Relaxed crystal structures

CaSc2Se4 (Fd-3m), relaxed in r2SCAN:
{"group": "Fd-3m", "origin": 2, "cell": {"a": 11.53}, "sites": [["Ca", "8a", 0.125, 0.125, 0.125], ["Sc", "16d", 0.5, 0.5, 0.5], ["Se", "32e", 0.2638, 0.2638, 0.2638]]}

SrSc2Se4 (Fd-3m), relaxed in r2SCAN:
{"group": "Fd-3m", "origin": 2, "cell": {"a": 11.747}, "sites": [["Sr", "8a", 0.125, 0.125, 0.125], ["Sc", "16d", 0.5, 0.5, 0.5], ["Se", "32e", 0.2673, 0.2673, 0.2673]]}

BaSc2Se4 (Fd-3m), relaxed in r2SCAN:
{"group": "Fd-3m", "origin": 2, "cell": {"a": 11.959}, "sites": [["Ba", "8a", 0.125, 0.125, 0.125], ["Sc", "16d", 0.5, 0.5, 0.5], ["Se", "32e", 0.2706, 0.2706, 0.2706]]}
